Relaxed structures from a DFT study of interstitial O in a stack of orthorhombic Hf0.5Zr0.5O2 between W(001) electrodes

They can include metastable forms and reference structures, such as a clean host or a free molecule. Learned potentials proposed many of the starting structures, and made any amorphous part.

A periodic cell (Hf30O121W78Zr30), relaxed in r2SCAN:
259
Lattice="11.3919 0 0 0.3881 11.6729 0 0.2704 -0.4301 26.0584" pbc="T T T"
W 8.271 4.205 0.042
W 9.449 11.434 0.047
W 10.851 2.344 0.072
W 3.958 3.278 0.079
W 8.662 1.989 1.425
W 10.529 4.647 1.409
W 7.948 6.478 1.425
W 1 7.398 1.45
W 9.787 9.16 1.403
W 2.789 10.029 1.433
W 7.219 10.946 1.431
W 11.247 0.158 1.452
W 1.69 2.876 1.459
W 6.125 3.772 1.459
W 3.564 5.521 1.493
W 5.413 8.298 1.488
W 4.214 1.083 1.552
W 10.157 6.909 2.851
W 2.054 0.622 3.101
W 6.464 1.533 3.064
W 10.878 2.444 3.095
W 3.89 3.332 3.12
W 8.315 4.236 3.108
W 1.31 5.115 3.071
W 5.769 6.032 3.065
W 3.183 7.792 3.059
W 7.605 8.702 3.091
W 0.613 9.592 3.114
W 5.004 10.487 3.062
W 9.439 11.376 3.082
W 7.222 10.958 4.544
W 11.269 0.175 4.606
W 4.266 1.079 4.613
W 8.672 1.995 4.587
W 1.709 2.876 4.604
W 6.107 3.785 4.608
W 10.481 4.644 4.628
W 3.521 5.565 4.628
W 0.977 7.388 4.646
W 5.396 8.252 4.637
W 9.806 9.181 4.646
W 2.811 10.052 4.612
W 7.939 6.476 4.666
O 10.174 6.958 4.863
W 6.502 1.589 6.216
W 10.875 2.431 6.178
W 1.279 5.055 6.244
W 5.72 5.981 6.171
W 3.155 7.791 6.175
W 5.007 10.468 6.188
W 9.437 11.395 6.168
W 2.069 0.609 6.286
W 3.892 3.349 6.256
W 8.256 4.228 6.309
W 7.591 8.765 6.297
W 0.654 9.631 6.321
W 10.122 6.923 6.843
W 7.183 11.042 7.493
W 4.327 1.126 7.605
W 11.184 0.184 7.704
W 8.92 1.967 7.713
W 1.682 2.863 7.67
W 1.109 7.293 7.746
W 2.955 9.967 7.733
W 6.045 3.828 7.753
W 10.394 4.545 7.809
W 3.475 5.581 7.829
W 5.304 7.935 7.843
W 9.932 9.338 7.843
W 7.742 6.694 7.879
O 9.853 1.004 9.343
O 1.976 6.145 9.311
O 4.415 6.851 9.303
O 7.006 11.078 9.399
O 4.377 1.026 9.601
O 0.847 2.427 9.64
Hf 2.33 0.746 9.733
O 6.051 3.395 9.726
O 3.168 10.35 9.689
O 10.982 4.767 9.783
O 9.607 9.787 9.799
Hf 7.664 9.194 9.93
Hf 6.342 1.325 10.223
Hf 9.099 5.977 10.216
Hf 1.746 4.24 10.306
Hf 5.54 5.31 10.348
Hf 10.233 2.825 10.37
Hf 4.262 8.802 10.403
Hf 11.028 11.115 10.507
Hf 0.957 7.464 10.576
O 3.588 4.659 11.233
O 6.056 9.208 11.293
O 1.142 -0.065 11.392
O 2.593 2.201 11.414
O 7.954 2.227 11.39
O 10.521 6.92 11.393
O 11.8 9.26 11.375
O 7.382 5.877 11.502
O 9.357 4.36 11.569
O 2.66 8.108 11.601
O 7.476 11.452 11.626
O 4.947 6.939 11.671
O 10.419 1.317 11.83
O 8.33 8.363 11.808
O 0.413 3.527 11.93
O 1.41 5.87 11.891
O 5.234 1.37 12.061
O 3.958 10.392 12.1
O 5.755 4.153 12.241
O 9.983 10.676 12.303
Zr 0.967 1.663 12.701
Zr 4.126 2.951 12.653
Zr 7.673 3.945 12.747
Zr 6.602 7.586 12.73
Zr 10.121 8.707 12.746
Zr 2.082 9.969 12.707
Zr 5.79 11.021 12.748
Zr 8.52 0.665 12.77
Zr 10.999 5.213 12.85
Zr 3.328 6.284 12.766
O 5.961 9.251 13.946
O 1.068 -0.068 13.963
O 2.629 2.085 13.991
O 7.948 2.309 14.038
O 3.429 4.596 13.966
O 10.41 6.949 13.958
O 0.565 9.087 13.993
O 7.098 -0.225 14.117
O 9.479 4.452 14.062
O 5.03 6.748 14.114
O 2.57 7.293 14.433
O 11.561 2.614 14.489
O 7.07 4.974 14.549
O 7.76 7.562 14.471
O 4.645 0.226 14.573
O 9.76 0.601 14.592
O 5.251 2.905 14.607
O 0.797 5.238 14.565
O 9.515 9.53 14.617
O 3.192 9.875 14.593
Hf 11.205 10.68 15.244
Hf 2.75 0.208 15.304
Hf 6.316 1.347 15.336
Hf 9.686 2.567 15.317
Hf 1.884 3.63 15.298
Hf 5.164 4.892 15.301
Hf 8.752 6.004 15.319
Hf 0.685 7.279 15.29
Hf 4.281 8.327 15.323
Hf 7.596 9.601 15.301
O 0.935 -0.269 16.537
O 2.485 1.9 16.536
O 3.389 4.409 16.534
O 10.322 6.738 16.467
O 5.814 9.076 16.527
O 7.861 2.086 16.581
O 9.383 4.255 16.573
O 4.919 6.578 16.641
O 11.844 8.921 16.616
O 7.327 11.238 16.589
O 0.729 3.649 17.035
O 8.239 8.622 17.032
O 10.07 10.686 16.979
O 5.196 1.34 17.09
O 10.319 1.661 17.061
O 5.838 3.996 17.102
O 7.653 6.013 17.111
O 1.36 6.324 17.055
O 3.14 8.338 17.058
O 3.746 10.974 17.093
Zr 8.628 0.514 17.819
Zr 0.815 1.581 17.846
Zr 11.011 5.182 17.757
Zr 10.091 8.697 17.818
Zr 5.631 11 17.846
Zr 4.118 2.88 17.871
Zr 7.708 3.965 17.876
Zr 3.212 6.337 17.883
Zr 6.536 7.551 17.868
Zr 2.048 9.872 17.894
O 10.424 6.966 18.954
O 7.052 -0.156 19.096
O 1.174 -0.054 19.116
O 2.578 2.185 19.097
O 9.537 4.456 19.126
O 3.544 4.657 19.096
O 5.955 9.337 19.109
O 7.994 2.31 19.176
O 5.087 6.864 19.266
O 0.565 9.16 19.348
O 9.455 9.791 19.427
O 9.805 0.602 19.497
O 0.862 5.253 19.527
O 4.662 0.318 19.611
O 11.523 2.605 19.566
O 7.845 7.671 19.569
O 3.348 9.837 19.612
O 5.287 2.907 19.675
O 7.073 4.965 19.666
O 2.652 7.305 19.652
Hf 0.677 7.212 20.222
Hf 1.799 3.635 20.345
Hf 8.845 6.084 20.314
Hf 7.609 9.68 20.251
Hf 2.828 0.059 20.447
Hf 6.442 1.345 20.423
Hf 9.66 2.563 20.407
Hf 5.146 5.005 20.368
Hf 4.353 8.361 20.614
Hf 11.123 10.757 20.557
O 10.423 6.694 21.421
O 2.532 1.827 21.642
O 3.286 4.433 21.639
O 7.552 11.196 21.599
O 9.462 4.322 21.723
O 6.178 8.932 21.713
O 1.461 11.215 21.679
O 7.937 2.21 21.768
O 10.292 1.037 21.866
O 4.856 6.519 21.883
O 10.388 9.572 21.915
O 0.564 3.426 22.019
O 5.786 3.898 22.019
O 7.686 6.269 22.018
O 1.33 6.44 21.981
O 5.256 1.196 22.107
O 4.098 10.792 22.104
O 3.114 8.286 22.268
Zr 4.155 2.789 22.556
Zr 7.602 4.312 22.717
Zr 0.778 1.341 22.75
Zr 11.195 5.302 22.76
Zr 3.062 6.3 23.041
Zr 6.02 10.968 22.979
Zr 6.414 7.42 23.336
Zr 8.87 1.23 23.494
Zr 2.853 9.869 23.629
Zr 10.186 8.948 23.905
O 6.942 0.655 24.035
O 1.526 5.057 23.981
O 8.043 8.475 23.963
O 0.915 9.225 24.012
O 1.926 0.286 24.097
O 6.579 5.436 24.124
O 10.341 6.639 24.071
O 5.197 9.382 24.115
O 9.758 11.01 24.093
O 10.841 1.881 24.199
O 8.487 3.252 24.196
O 3.811 3.349 24.339
W 6.429 0.815 25.916
W 1.698 5.015 25.91
W 5.956 5.813 25.947
W 5.156 10.205 25.932
W 2.42 0.102 26.033
W 10.479 6.418 26.014
W 3.622 7.131 25.974
W 7.825 8.279 26.028
W 0.916 9.19 26.038

A periodic cell (Hf30O121W78Zr30), relaxed in r2SCAN:
259
Lattice="11.3919 0 0 0.3881 11.6729 0 0.2704 -0.4301 26.0584" pbc="T T T"
W 10.161 6.861 0.027
W 10.872 2.411 0.077
W 3.914 3.295 0.105
W 8.278 4.198 0.057
W 9.441 11.411 0.051
W 11.245 0.154 1.429
W 8.667 1.969 1.423
W 10.528 4.65 1.438
W 9.79 9.122 1.377
W 7.228 10.914 1.427
W 4.211 1.074 1.525
W 1.688 2.862 1.474
W 6.123 3.756 1.456
W 3.565 5.503 1.511
W 7.962 6.469 1.453
W 0.951 7.338 1.467
W 5.411 8.282 1.503
W 2.855 9.986 1.53
W 0.604 9.587 2.855
W 2.057 0.6 3.091
W 6.47 1.511 3.058
W 10.882 2.396 3.102
W 3.895 3.304 3.131
W 8.32 4.209 3.109
W 1.314 5.086 3.066
W 5.756 6.011 3.072
W 10.146 6.896 3.114
W 3.174 7.767 3.09
W 7.608 8.695 3.103
W 5.016 10.476 3.083
W 9.463 11.366 3.095
W 7.245 10.944 4.543
W 11.281 0.225 4.626
W 4.269 1.061 4.603
W 8.677 1.968 4.59
W 1.713 2.858 4.615
W 6.106 3.76 4.599
W 10.493 4.664 4.617
W 3.523 5.544 4.645
W 7.948 6.457 4.643
W 5.382 8.226 4.649
W 9.79 9.1 4.639
W 0.95 7.3 4.661
W 2.826 10.032 4.668
O 0.611 9.429 4.84
W 6.513 1.557 6.216
W 10.865 2.425 6.191
W 1.279 5.023 6.207
W 5.724 5.953 6.189
W 3.162 7.767 6.248
W 7.602 8.739 6.248
W 5.029 10.458 6.177
W 9.46 11.355 6.228
W 2.088 0.614 6.31
W 3.91 3.322 6.259
W 8.257 4.221 6.265
W 10.116 6.855 6.365
W 0.691 9.613 6.797
W 7.214 11.016 7.495
W 4.313 1.094 7.611
W 8.882 1.979 7.712
W 1.699 2.876 7.684
W 6.061 3.799 7.741
W 10.358 4.604 7.75
W 1.018 7.219 7.733
W 11.19 0.276 7.772
W 3.45 5.539 7.843
W 7.818 6.684 7.806
W 9.811 9.19 7.847
W 3.046 10.012 7.79
W 5.34 7.881 7.855
O 1.957 6.126 9.308
O 4.42 6.824 9.312
O 9.817 1.002 9.359
O 7.009 11.076 9.399
O 4.386 1.039 9.614
O 0.841 2.441 9.637
O 6.069 3.392 9.723
O 10.96 4.787 9.742
O 3.217 10.362 9.747
Hf 2.339 0.756 9.751
O 9.604 9.778 9.793
Hf 7.663 9.204 9.946
Hf 6.345 1.323 10.221
Hf 9.103 5.966 10.181
Hf 10.232 2.83 10.345
Hf 1.746 4.247 10.313
Hf 5.544 5.299 10.346
Hf 4.275 8.779 10.424
Hf 11.037 11.094 10.501
Hf 0.939 7.459 10.569
O 3.587 4.657 11.24
O 6.053 9.205 11.312
O 1.143 -0.069 11.401
O 2.59 2.201 11.419
O 7.946 2.228 11.397
O 10.515 6.918 11.396
O 11.799 9.255 11.376
O 7.383 5.881 11.482
O 9.363 4.356 11.561
O 2.657 8.103 11.592
O 7.482 11.445 11.623
O 4.949 6.932 11.676
O 10.421 1.327 11.822
O 8.324 8.375 11.833
O 0.414 3.538 11.926
O 1.406 5.876 11.889
O 5.237 1.365 12.07
O 3.962 10.375 12.144
O 5.757 4.151 12.24
O 9.996 10.682 12.305
Zr 0.957 1.666 12.7
Zr 4.128 2.949 12.656
Zr 7.678 3.945 12.737
Zr 6.605 7.577 12.739
Zr 10.121 8.707 12.746
Zr 2.083 9.966 12.713
Zr 8.525 0.668 12.763
Zr 10.991 5.218 12.841
Zr 3.324 6.285 12.765
Zr 5.796 11.02 12.755
O 1.065 -0.066 13.965
O 2.627 2.088 13.992
O 7.947 2.312 14.036
O 3.429 4.598 13.967
O 10.403 6.951 13.961
O 0.564 9.085 13.994
O 5.96 9.248 13.955
O 7.101 -0.224 14.114
O 9.478 4.452 14.059
O 5.027 6.748 14.117
O 2.569 7.298 14.431
O 11.561 2.618 14.492
O 7.07 4.979 14.542
O 7.756 7.564 14.484
O 4.648 0.225 14.582
O 9.761 0.606 14.59
O 5.25 2.909 14.609
O 0.795 5.243 14.562
O 9.516 9.533 14.617
O 3.181 9.878 14.616
Hf 11.205 10.684 15.239
Hf 2.749 0.213 15.302
Hf 6.32 1.351 15.331
Hf 9.682 2.571 15.313
Hf 1.884 3.635 15.295
Hf 5.165 4.896 15.3
Hf 8.754 6.005 15.317
Hf 0.684 7.279 15.286
Hf 4.281 8.332 15.322
Hf 7.597 9.603 15.3
O 0.931 -0.261 16.54
O 2.484 1.907 16.533
O 3.39 4.412 16.535
O 10.32 6.743 16.469
O 5.811 9.084 16.532
O 7.861 2.092 16.58
O 9.386 4.261 16.574
O 4.921 6.583 16.642
O 11.844 8.924 16.615
O 7.331 11.244 16.584
O 0.73 3.655 17.039
O 8.237 8.63 17.035
O 10.072 10.691 16.974
O 5.201 1.349 17.086
O 10.315 1.668 17.061
O 5.837 4.001 17.105
O 7.653 6.018 17.108
O 1.358 6.325 17.054
O 3.139 8.341 17.059
O 3.74 10.989 17.102
Zr 8.628 0.517 17.815
Zr 0.809 1.588 17.835
Zr 11.008 5.188 17.759
Zr 10.093 8.699 17.812
Zr 5.636 11.005 17.835
Zr 4.123 2.884 17.87
Zr 7.707 3.973 17.875
Zr 3.21 6.341 17.88
Zr 6.537 7.556 17.865
Zr 2.045 9.874 17.888
O 10.423 6.97 18.955
O 7.052 -0.151 19.09
O 1.144 -0.046 19.127
O 2.578 2.175 19.09
O 9.534 4.46 19.134
O 3.54 4.66 19.097
O 5.957 9.347 19.108
O 7.989 2.321 19.178
O 5.086 6.874 19.266
O 0.562 9.163 19.354
O 9.462 9.807 19.413
O 9.794 0.613 19.503
O 0.857 5.261 19.532
O 4.666 0.338 19.59
O 11.521 2.609 19.561
O 2.647 7.31 19.645
O 7.849 7.679 19.566
O 3.344 9.85 19.589
O 5.277 2.916 19.694
O 7.064 4.977 19.657
Hf 0.675 7.217 20.221
Hf 7.618 9.686 20.246
Hf 1.797 3.64 20.335
Hf 8.834 6.09 20.321
Hf 2.83 0.092 20.391
Hf 6.451 1.349 20.423
Hf 9.656 2.577 20.408
Hf 5.144 5.019 20.371
Hf 4.361 8.382 20.596
Hf 11.107 10.763 20.555
O 10.407 6.72 21.427
O 2.521 1.834 21.609
O 3.27 4.453 21.642
O 7.556 11.206 21.588
O 9.452 4.338 21.735
O 6.192 8.934 21.699
O 1.49 11.164 21.714
O 7.947 2.214 21.774
O 10.302 1.025 21.861
O 4.845 6.537 21.89
O 10.316 9.593 21.901
O 0.55 3.436 22.002
O 5.783 3.92 22.027
O 7.669 6.272 22.019
O 1.304 6.469 22.001
O 4.136 10.806 22.02
O 5.27 1.204 22.108
O 3.101 8.301 22.229
Zr 4.153 2.787 22.523
Zr 0.765 1.387 22.732
Zr 7.593 4.325 22.74
Zr 11.17 5.326 22.77
Zr 3.043 6.313 23.03
Zr 6.028 10.956 22.965
Zr 6.385 7.435 23.344
Zr 2.735 9.986 23.41
Zr 8.874 1.225 23.505
Zr 10.153 8.938 23.884
O 0.857 9.264 23.917
O 6.954 0.627 24.037
O 1.521 5.012 23.967
O 8.032 8.469 23.962
O 1.956 0.389 24.059
O 6.573 5.458 24.145
O 10.379 6.652 24.099
O 5.222 9.369 24.081
O 9.794 11.011 24.098
O 10.851 1.909 24.199
O 8.485 3.252 24.211
O 3.835 3.251 24.326
W 6.471 0.763 25.934
W 1.744 5.014 25.877
W 1.199 9.212 25.898
W 5.095 10.196 25.894
W 2.388 -0.073 25.955
W 5.955 5.83 25.977
W 3.504 7.133 25.98
W 7.814 8.259 26.025

A periodic cell (Hf30O121W78Zr30), relaxed in r2SCAN:
259
Lattice="11.3919 0 0 0.3881 11.6729 0 0.2704 -0.4301 26.0584" pbc="T T T"
W 8.287 4.21 0.048
W 10.185 6.933 0.031
W 9.478 11.427 0.038
W 10.859 2.41 0.066
W 3.967 3.281 0.072
W 11.276 0.179 1.438
W 8.688 2 1.418
W 6.135 3.776 1.435
W 10.539 4.687 1.426
W 9.793 9.143 1.441
W 2.791 10.014 1.407
W 7.25 10.962 1.415
W 4.214 1.07 1.523
W 1.702 2.873 1.45
W 3.565 5.51 1.499
W 7.976 6.477 1.454
W 0.958 7.372 1.458
W 5.407 8.267 1.478
W 6.483 1.568 3.035
W 4.998 10.494 3.041
W 2.077 0.608 3.102
W 10.904 2.44 3.081
W 3.895 3.31 3.118
W 8.328 4.242 3.099
W 1.316 5.099 3.057
W 5.754 5.988 3.071
W 10.144 6.924 3.102
W 3.163 7.764 3.057
W 7.605 8.703 3.073
W 0.621 9.588 3.089
W 9.495 11.415 3.064
O 6.284 9.614 4.438
W 7.402 11.213 4.544
W 11.295 0.178 4.596
W 4.283 1.073 4.606
W 8.727 2.045 4.59
W 1.712 2.854 4.599
W 6.111 3.777 4.597
W 10.5 4.69 4.606
W 3.483 5.492 4.649
W 0.953 7.338 4.623
W 2.813 10.028 4.6
W 7.941 6.473 4.66
W 5.218 7.983 4.674
W 9.834 9.158 4.651
W 6.532 1.615 6.218
W 10.901 2.438 6.193
W 1.266 5.033 6.214
W 5.717 5.897 6.234
W 3.109 7.748 6.237
W 0.672 9.614 6.232
W 4.982 10.436 6.244
W 9.499 11.409 6.188
W 2.075 0.605 6.279
W 3.896 3.315 6.275
W 8.272 4.234 6.272
W 10.138 6.876 6.276
W 7.67 8.782 6.318
W 7.266 11.081 7.483
W 4.336 1.003 7.592
W 11.179 0.146 7.689
W 8.938 1.978 7.702
W 1.69 2.852 7.677
W 6.038 3.755 7.748
W 10.36 4.652 7.744
W 0.92 7.312 7.712
W 2.934 9.993 7.707
W 3.413 5.578 7.846
W 7.882 6.788 7.818
W 5.376 7.859 7.831
W 10.135 9.086 7.901
O 9.882 0.993 9.331
O 1.908 6.15 9.282
O 4.389 6.853 9.309
O 7.191 11.098 9.392
O 4.398 0.936 9.611
O 0.865 2.437 9.64
Hf 2.348 0.715 9.741
O 6.037 3.384 9.732
O 3.154 10.317 9.688
O 10.955 4.789 9.75
O 9.665 9.713 9.782
Hf 7.71 9.175 9.918
Hf 6.34 1.309 10.228
Hf 9.11 5.968 10.208
Hf 10.257 2.826 10.33
Hf 1.726 4.271 10.284
Hf 5.48 5.28 10.356
Hf 4.262 8.782 10.39
Hf 11.016 11.114 10.528
Hf 0.929 7.481 10.568
O 3.567 4.65 11.233
O 6.063 9.19 11.255
O 1.124 -0.076 11.384
O 2.601 2.151 11.428
O 7.92 2.216 11.402
O 7.355 5.859 11.442
O 10.518 6.904 11.413
O 11.791 9.26 11.414
O 9.359 4.337 11.562
O 2.654 8.111 11.587
O 7.438 11.447 11.648
O 4.932 6.927 11.675
O 10.405 1.325 11.82
O 8.33 8.336 11.799
O 0.427 3.537 11.916
O 1.403 5.885 11.881
O 5.225 1.375 12.069
O 3.954 10.381 12.091
O 5.735 4.153 12.244
O 9.935 10.67 12.275
Zr 0.958 1.664 12.693
Zr 4.111 2.94 12.663
Zr 7.663 3.943 12.732
Zr 6.594 7.582 12.719
Zr 2.082 9.96 12.713
Zr 8.5 0.67 12.774
Zr 3.307 6.29 12.774
Zr 10.11 8.701 12.759
Zr 5.768 11.027 12.759
Zr 10.996 5.205 12.851
O 5.96 9.248 13.932
O 1.065 -0.066 13.957
O 2.614 2.091 14.001
O 7.94 2.318 14.042
O 3.42 4.601 13.969
O 10.406 6.95 13.968
O 0.554 9.095 14.007
O 7.089 -0.218 14.131
O 9.466 4.46 14.056
O 5.02 6.755 14.117
O 2.557 7.306 14.429
O 11.549 2.627 14.476
O 7.059 4.985 14.531
O 7.76 7.566 14.455
O 4.634 0.232 14.578
O 9.758 0.603 14.579
O 5.24 2.907 14.613
O 0.795 5.244 14.564
O 9.507 9.539 14.614
O 3.191 9.878 14.593
Hf 2.739 0.212 15.308
Hf 6.309 1.353 15.345
Hf 9.679 2.57 15.314
Hf 1.876 3.635 15.301
Hf 5.159 4.895 15.3
Hf 8.744 6.007 15.315
Hf 0.674 7.283 15.297
Hf 4.274 8.328 15.327
Hf 7.586 9.604 15.3
Hf 11.198 10.685 15.251
O 0.93 -0.269 16.537
O 2.477 1.902 16.541
O 3.381 4.411 16.537
O 10.312 6.738 16.472
O 5.809 9.075 16.523
O 7.857 2.085 16.585
O 9.376 4.257 16.569
O 4.91 6.579 16.645
O 11.835 8.923 16.626
O 7.318 11.238 16.595
O 0.718 3.651 17.033
O 8.234 8.621 17.027
O 10.06 10.686 16.981
O 5.189 1.343 17.096
O 10.316 1.657 17.054
O 5.835 3.996 17.098
O 7.641 6.014 17.102
O 1.354 6.324 17.055
O 3.132 8.338 17.06
O 3.741 10.973 17.093
Zr 8.624 0.516 17.826
Zr 11.005 5.185 17.76
Zr 10.081 8.698 17.824
Zr 0.809 1.584 17.852
Zr 4.11 2.885 17.875
Zr 7.703 3.966 17.876
Zr 3.203 6.34 17.89
Zr 6.529 7.551 17.868
Zr 2.043 9.873 17.899
Zr 5.624 11.003 17.851
O 10.422 6.969 18.96
O 7.048 -0.153 19.102
O 1.181 -0.051 19.114
O 2.57 2.198 19.1
O 9.531 4.46 19.125
O 3.547 4.663 19.098
O 5.952 9.339 19.108
O 7.992 2.313 19.181
O 5.083 6.87 19.271
O 0.563 9.164 19.354
O 9.45 9.791 19.435
O 9.805 0.603 19.501
O 0.859 5.26 19.529
O 4.657 0.32 19.616
O 11.515 2.611 19.563
O 7.843 7.672 19.564
O 3.346 9.835 19.617
O 5.284 2.908 19.681
O 7.067 4.97 19.659
O 2.646 7.307 19.663
Hf 0.669 7.218 20.235
Hf 8.841 6.085 20.314
Hf 7.602 9.678 20.252
Hf 6.44 1.346 20.428
Hf 9.658 2.562 20.414
Hf 1.787 3.641 20.354
Hf 5.146 5.009 20.369
Hf 2.826 0.053 20.456
Hf 4.348 8.361 20.624
Hf 11.121 10.751 20.57
O 10.412 6.698 21.427
O 2.534 1.826 21.645
O 3.282 4.436 21.641
O 7.551 11.192 21.604
O 9.457 4.324 21.723
O 6.182 8.925 21.717
O 1.459 11.225 21.675
O 7.937 2.209 21.775
O 10.293 1.036 21.873
O 4.854 6.515 21.888
O 10.415 9.554 21.924
O 0.558 3.422 22.019
O 5.787 3.898 22.019
O 7.677 6.266 22.015
O 1.32 6.44 21.993
O 5.253 1.191 22.11
O 4.101 10.78 22.113
O 3.119 8.279 22.285
Zr 4.157 2.79 22.55
Zr 7.603 4.31 22.72
Zr 0.782 1.342 22.753
Zr 11.175 5.315 22.778
Zr 3.056 6.286 23.038
Zr 6.026 10.966 22.987
Zr 6.409 7.416 23.343
Zr 8.878 1.228 23.502
Zr 2.881 9.856 23.661
Zr 10.196 8.923 23.927
O 6.945 0.666 24.03
O 1.511 5.033 23.988
O 8.045 8.455 23.987
O 0.939 9.204 24.031
O 1.932 0.274 24.099
O 6.585 5.436 24.126
O 10.364 6.638 24.094
O 5.213 9.375 24.123
O 9.759 11.004 24.087
O 10.849 1.902 24.198
O 8.505 3.266 24.201
O 3.812 3.349 24.333
W 6.446 0.83 25.911
W 1.746 5.009 25.899
W 2.403 0.112 26.043
W 5.973 5.802 25.954
W 3.605 7.108 25.973
W 7.833 8.246 26.039
W 0.889 9.183 26.039
W 5.19 10.179 25.959
